Relaxed structures from a DFT study of SiMeCl3 adsorbed on bare Ge(100), with buckled dimers (p(2×2))

They can include metastable forms and reference structures, such as a clean host or a free molecule. Learned potentials proposed many of the starting structures, and made any amorphous part.

A slab (CCl3Ge56H19Si), relaxed in r2SCAN+rVV10 with the first 32 atoms held:
80
Lattice="11.3135 0 0 0 11.3135 0 0 0 31" pbc="T T F"
H 3.683 0.842 5.007
H 9.322 0.855 5
H 4.815 1.974 5.007
H 10.459 1.992 5
H 0.855 3.665 5
H 6.498 3.683 5.007
H 1.992 4.802 5
H 7.63 4.815 5.007
H 3.665 6.511 5
H 9.34 6.498 5.007
H 4.802 7.649 5
H 10.472 7.63 5.007
H 0.842 9.34 5.007
H 6.511 9.322 5
H 1.974 10.472 5.007
H 7.649 10.459 5
Ge 2.828 0 5.938
Ge 8.485 0 5.938
Ge 0 2.828 5.938
Ge 5.657 2.828 5.938
Ge 2.828 5.657 5.938
Ge 8.485 5.657 5.938
Ge 0 8.485 5.938
Ge 5.657 8.485 5.938
Ge 1.414 1.414 7.353
Ge 7.071 1.414 7.353
Ge 4.243 4.243 7.353
Ge 9.899 4.243 7.353
Ge 1.414 7.071 7.353
Ge 7.071 7.071 7.353
Ge 4.243 9.899 7.353
Ge 9.899 9.899 7.353
Ge 11.308 0.01 8.758
Ge 8.532 2.782 8.763
Ge 2.78 2.873 8.758
Ge 0.006 5.65 8.761
Ge 5.653 5.663 8.761
Ge 2.875 8.439 8.761
Ge 8.437 8.53 8.758
Ge 5.665 11.307 8.761
Ge 4.226 1.448 10.076
Ge 7.107 4.23 10.084
Ge 9.881 7.104 10.078
Ge 1.45 9.892 10.077
Ge 9.922 1.386 10.265
Ge 1.384 4.259 10.261
Ge 4.266 7.043 10.262
Ge 7.046 9.918 10.262
Ge 2.845 0.009 11.472
Ge 5.66 2.841 11.461
Ge 8.505 5.661 11.476
Ge 0.008 8.505 11.45
Ge 0 2.816 11.728
Ge 2.821 5.65 11.71
Ge 5.661 8.476 11.722
Ge 8.487 11.301 11.721
Ge 7.074 1.541 13.037
Ge 1.416 7.218 13.011
Ge 1.569 1.433 13.065
Ge 4.192 4.084 13.057
Ge 9.732 4.183 13.065
Ge 7.229 7.097 13.065
Ge 9.865 9.732 13.068
Ge 4.078 9.835 13.065
Ge 4.942 0.663 13.837
Ge 6.33 4.959 13.815
Ge 0.694 10.603 13.841
Ge 10.623 6.31 13.867
Ge 7.992 3.255 14.642
Ge 3.272 2.372 14.675
Ge 8.928 8.03 14.697
Ge 2.363 8.886 14.658
Cl 1.038 5.362 16.275
Cl 11.162 2.263 16.415
H 9.126 4.904 17.016
Si 0.03 4.007 17.457
C 9.709 4.699 17.916
H 9.156 3.987 18.53
H 9.842 5.628 18.474
Cl 1.19 3.659 19.091

A slab (CCl3Ge56H19Si), relaxed in r2SCAN+rVV10 with the first 32 atoms held:
80
Lattice="11.3135 0 0 0 11.3135 0 0 0 31" pbc="T T F"
H 3.683 0.842 5.007
H 9.322 0.855 5
H 4.815 1.974 5.007
H 10.459 1.992 5
H 0.855 3.665 5
H 6.498 3.683 5.007
H 1.992 4.802 5
H 7.63 4.815 5.007
H 3.665 6.511 5
H 9.34 6.498 5.007
H 4.802 7.649 5
H 10.472 7.63 5.007
H 0.842 9.34 5.007
H 6.511 9.322 5
H 1.974 10.472 5.007
H 7.649 10.459 5
Ge 2.828 0 5.938
Ge 8.485 0 5.938
Ge 0 2.828 5.938
Ge 5.657 2.828 5.938
Ge 2.828 5.657 5.938
Ge 8.485 5.657 5.938
Ge 0 8.485 5.938
Ge 5.657 8.485 5.938
Ge 1.414 1.414 7.353
Ge 7.071 1.414 7.353
Ge 4.243 4.243 7.353
Ge 9.899 4.243 7.353
Ge 1.414 7.071 7.353
Ge 7.071 7.071 7.353
Ge 4.243 9.899 7.353
Ge 9.899 9.899 7.353
Ge 11.307 0.004 8.761
Ge 8.53 2.782 8.761
Ge 2.784 2.877 8.758
Ge 0.007 5.651 8.761
Ge 5.646 5.663 8.758
Ge 2.874 8.438 8.762
Ge 8.44 8.533 8.758
Ge 5.664 11.306 8.761
Ge 4.213 1.435 10.077
Ge 7.081 4.211 10.076
Ge 9.869 7.093 10.078
Ge 1.431 9.867 10.084
Ge 9.926 1.39 10.262
Ge 1.397 4.272 10.261
Ge 4.27 7.048 10.266
Ge 7.051 9.924 10.262
Ge 8.469 5.653 11.449
Ge 2.82 0.001 11.462
Ge 5.651 2.817 11.472
Ge 11.312 8.471 11.476
Ge 0.005 2.835 11.71
Ge 2.838 5.656 11.728
Ge 5.668 8.482 11.721
Ge 8.492 11.31 11.722
Ge 9.749 4.237 13.011
Ge 4.113 9.892 13.04
Ge 1.569 1.461 13.055
Ge 7.13 1.577 13.064
Ge 4.218 4.086 13.068
Ge 7.234 7.1 13.065
Ge 1.469 7.236 13.065
Ge 9.867 9.739 13.066
Ge 4.989 0.71 13.839
Ge 6.362 4.959 13.844
Ge 0.691 10.636 13.817
Ge 10.656 6.343 13.866
Ge 2.397 8.975 14.643
Ge 3.28 2.38 14.676
Ge 8.08 3.291 14.659
Ge 8.935 8.037 14.696
Cl 0.298 4.621 16.274
Cl 3.395 5.814 16.437
H 0.752 7.841 17.027
Si 1.646 5.625 17.469
C 0.948 7.257 17.928
H 0.014 7.121 18.476
H 1.653 7.81 18.552
Cl 1.986 4.459 19.101

A slab (CCl3Ge56H19Si), relaxed in r2SCAN+rVV10 with the first 32 atoms held:
80
Lattice="11.3135 0 0 0 11.3135 0 0 0 31" pbc="T T F"
H 3.683 0.842 5.007
H 9.322 0.855 5
H 4.815 1.974 5.007
H 10.459 1.992 5
H 0.855 3.665 5
H 6.498 3.683 5.007
H 1.992 4.802 5
H 7.63 4.815 5.007
H 3.665 6.511 5
H 9.34 6.498 5.007
H 4.802 7.649 5
H 10.472 7.63 5.007
H 0.842 9.34 5.007
H 6.511 9.322 5
H 1.974 10.472 5.007
H 7.649 10.459 5
Ge 2.828 0 5.938
Ge 8.485 0 5.938
Ge 0 2.828 5.938
Ge 5.657 2.828 5.938
Ge 2.828 5.657 5.938
Ge 8.485 5.657 5.938
Ge 0 8.485 5.938
Ge 5.657 8.485 5.938
Ge 1.414 1.414 7.353
Ge 7.071 1.414 7.353
Ge 4.243 4.243 7.353
Ge 9.899 4.243 7.353
Ge 1.414 7.071 7.353
Ge 7.071 7.071 7.353
Ge 4.243 9.899 7.353
Ge 9.899 9.899 7.353
Ge 11.305 0.009 8.761
Ge 8.533 2.785 8.757
Ge 2.781 2.874 8.761
Ge 0.004 5.65 8.761
Ge 5.65 5.665 8.761
Ge 2.877 8.44 8.757
Ge 8.438 8.53 8.763
Ge 5.663 11.302 8.758
Ge 4.213 1.426 10.075
Ge 7.093 4.215 10.078
Ge 9.868 7.086 10.086
Ge 1.437 9.871 10.074
Ge 9.923 1.398 10.262
Ge 1.389 4.269 10.264
Ge 4.268 7.053 10.262
Ge 7.048 9.926 10.264
Ge 5.651 2.816 11.448
Ge 8.471 5.656 11.479
Ge 0.003 8.478 11.458
Ge 2.817 11.31 11.47
Ge 8.481 0.014 11.716
Ge 11.306 2.84 11.726
Ge 2.831 5.661 11.714
Ge 5.655 8.493 11.726
Ge 4.238 4.092 13.01
Ge 9.89 9.77 13.03
Ge 1.576 1.474 13.063
Ge 7.101 1.58 13.062
Ge 9.73 4.21 13.076
Ge 7.234 7.122 13.064
Ge 1.447 7.222 13.058
Ge 4.086 9.874 13.066
Ge 4.959 0.707 13.833
Ge 10.62 6.351 13.832
Ge 0.704 10.648 13.835
Ge 6.337 4.999 13.889
Ge 8.964 8.069 14.646
Ge 3.291 2.421 14.654
Ge 8.034 3.269 14.711
Ge 2.37 8.935 14.665
H 6.201 8.719 15.794
Cl 4.658 5.793 16.296
H 4.758 9.144 16.742
C 5.775 8.749 16.799
H 6.387 9.409 17.417
Si 5.737 7.063 17.519
Cl 7.592 6.248 17.71
Cl 4.824 7.056 19.335

A slab (CCl3Ge56H19Si), relaxed in r2SCAN+rVV10 with the first 32 atoms held:
80
Lattice="11.3135 0 0 0 11.3135 0 0 0 31" pbc="T T F"
H 3.683 0.842 5.007
H 9.322 0.855 5
H 4.815 1.974 5.007
H 10.459 1.992 5
H 0.855 3.665 5
H 6.498 3.683 5.007
H 1.992 4.802 5
H 7.63 4.815 5.007
H 3.665 6.511 5
H 9.34 6.498 5.007
H 4.802 7.649 5
H 10.472 7.63 5.007
H 0.842 9.34 5.007
H 6.511 9.322 5
H 1.974 10.472 5.007
H 7.649 10.459 5
Ge 2.828 0 5.938
Ge 8.485 0 5.938
Ge 0 2.828 5.938
Ge 5.657 2.828 5.938
Ge 2.828 5.657 5.938
Ge 8.485 5.657 5.938
Ge 0 8.485 5.938
Ge 5.657 8.485 5.938
Ge 1.414 1.414 7.353
Ge 7.071 1.414 7.353
Ge 4.243 4.243 7.353
Ge 9.899 4.243 7.353
Ge 1.414 7.071 7.353
Ge 7.071 7.071 7.353
Ge 4.243 9.899 7.353
Ge 9.899 9.899 7.353
Ge 11.305 0.008 8.761
Ge 8.528 2.781 8.757
Ge 2.784 2.875 8.762
Ge 0.012 5.65 8.758
Ge 5.649 5.663 8.761
Ge 2.874 8.435 8.757
Ge 8.44 8.532 8.762
Ge 5.664 11.309 8.761
Ge 4.229 1.447 10.087
Ge 7.1 4.221 10.079
Ge 9.889 7.101 10.075
Ge 1.444 9.877 10.074
Ge 9.915 1.39 10.262
Ge 1.388 4.264 10.264
Ge 4.261 7.045 10.263
Ge 7.044 9.924 10.264
Ge 8.5 5.662 11.448
Ge 5.659 2.843 11.482
Ge 0.005 8.497 11.471
Ge 2.837 11.31 11.457
Ge 8.474 0.007 11.727
Ge 11.3 2.831 11.716
Ge 2.822 5.657 11.726
Ge 5.653 8.482 11.715
Ge 1.543 1.42 13.029
Ge 7.221 7.073 13.01
Ge 7.104 1.582 13.078
Ge 4.19 4.079 13.067
Ge 9.735 4.211 13.061
Ge 1.441 7.226 13.066
Ge 9.838 9.736 13.065
Ge 4.092 9.866 13.058
Ge 4.962 0.693 13.833
Ge 10.608 6.352 13.833
Ge 0.664 10.606 13.836
Ge 6.314 4.974 13.892
Ge 3.24 2.346 14.647
Ge 8.046 3.278 14.71
Ge 8.893 8.018 14.654
Ge 2.379 8.94 14.666
H 2.614 5.115 15.824
Cl 5.557 6.632 16.318
C 2.598 5.533 16.833
H 2.215 6.555 16.789
H 1.937 4.923 17.452
Si 4.291 5.545 17.538
Cl 5.093 3.682 17.694
Cl 4.323 6.432 19.367

A slab (CCl3Ge56H19Si), relaxed in r2SCAN+rVV10 with the first 32 atoms held:
80
Lattice="11.3135 0 0 0 11.3135 0 0 0 31" pbc="T T F"
H 3.683 0.842 5.007
H 9.322 0.855 5
H 4.815 1.974 5.007
H 10.459 1.992 5
H 0.855 3.665 5
H 6.498 3.683 5.007
H 1.992 4.802 5
H 7.63 4.815 5.007
H 3.665 6.511 5
H 9.34 6.498 5.007
H 4.802 7.649 5
H 10.472 7.63 5.007
H 0.842 9.34 5.007
H 6.511 9.322 5
H 1.974 10.472 5.007
H 7.649 10.459 5
Ge 2.828 0 5.938
Ge 8.485 0 5.938
Ge 0 2.828 5.938
Ge 5.657 2.828 5.938
Ge 2.828 5.657 5.938
Ge 8.485 5.657 5.938
Ge 0 8.485 5.938
Ge 5.657 8.485 5.938
Ge 1.414 1.414 7.353
Ge 7.071 1.414 7.353
Ge 4.243 4.243 7.353
Ge 9.899 4.243 7.353
Ge 1.414 7.071 7.353
Ge 7.071 7.071 7.353
Ge 4.243 9.899 7.353
Ge 9.899 9.899 7.353
Ge 11.3 0.009 8.755
Ge 8.523 2.788 8.758
Ge 2.793 2.864 8.76
Ge 0.003 5.656 8.767
Ge 5.647 5.669 8.756
Ge 2.869 8.441 8.756
Ge 8.442 8.53 8.766
Ge 5.675 11.298 8.76
Ge 4.234 1.428 10.079
Ge 7.088 4.228 10.077
Ge 9.875 7.102 10.104
Ge 1.428 9.877 10.069
Ge 9.908 1.387 10.254
Ge 1.398 4.26 10.252
Ge 4.269 7.057 10.256
Ge 7.055 9.917 10.277
Ge 2.86 11.265 11.429
Ge 5.693 2.806 11.452
Ge 8.486 5.644 11.479
Ge 0.013 8.495 11.489
Ge 8.488 0.007 11.74
Ge 11.295 2.838 11.693
Ge 2.815 5.675 11.703
Ge 5.649 8.482 11.733
Ge 1.497 1.348 12.946
Ge 4.296 4.172 12.995
Ge 4.074 9.873 13.046
Ge 7.089 1.579 13.054
Ge 9.753 4.207 13.071
Ge 7.233 7.109 13.072
Ge 1.455 7.227 13.077
Ge 9.866 9.747 13.089
Ge 10.63 6.346 13.849
Ge 6.433 4.956 13.879
Ge 0.706 10.56 13.903
Ge 5.169 0.477 14.136
Ge 3.391 2.246 14.213
Ge 8.081 3.223 14.697
Ge 8.932 8.037 14.692
Ge 2.441 8.894 14.71
Cl 5.619 0.013 16.245
Cl 1.224 4.311 16.167
Si 2.56 2.735 16.373
Cl 1.47 1.086 16.976
H 4.354 4.058 17.377
C 3.796 3.168 17.675
H 4.495 2.34 17.802
H 3.297 3.371 18.624
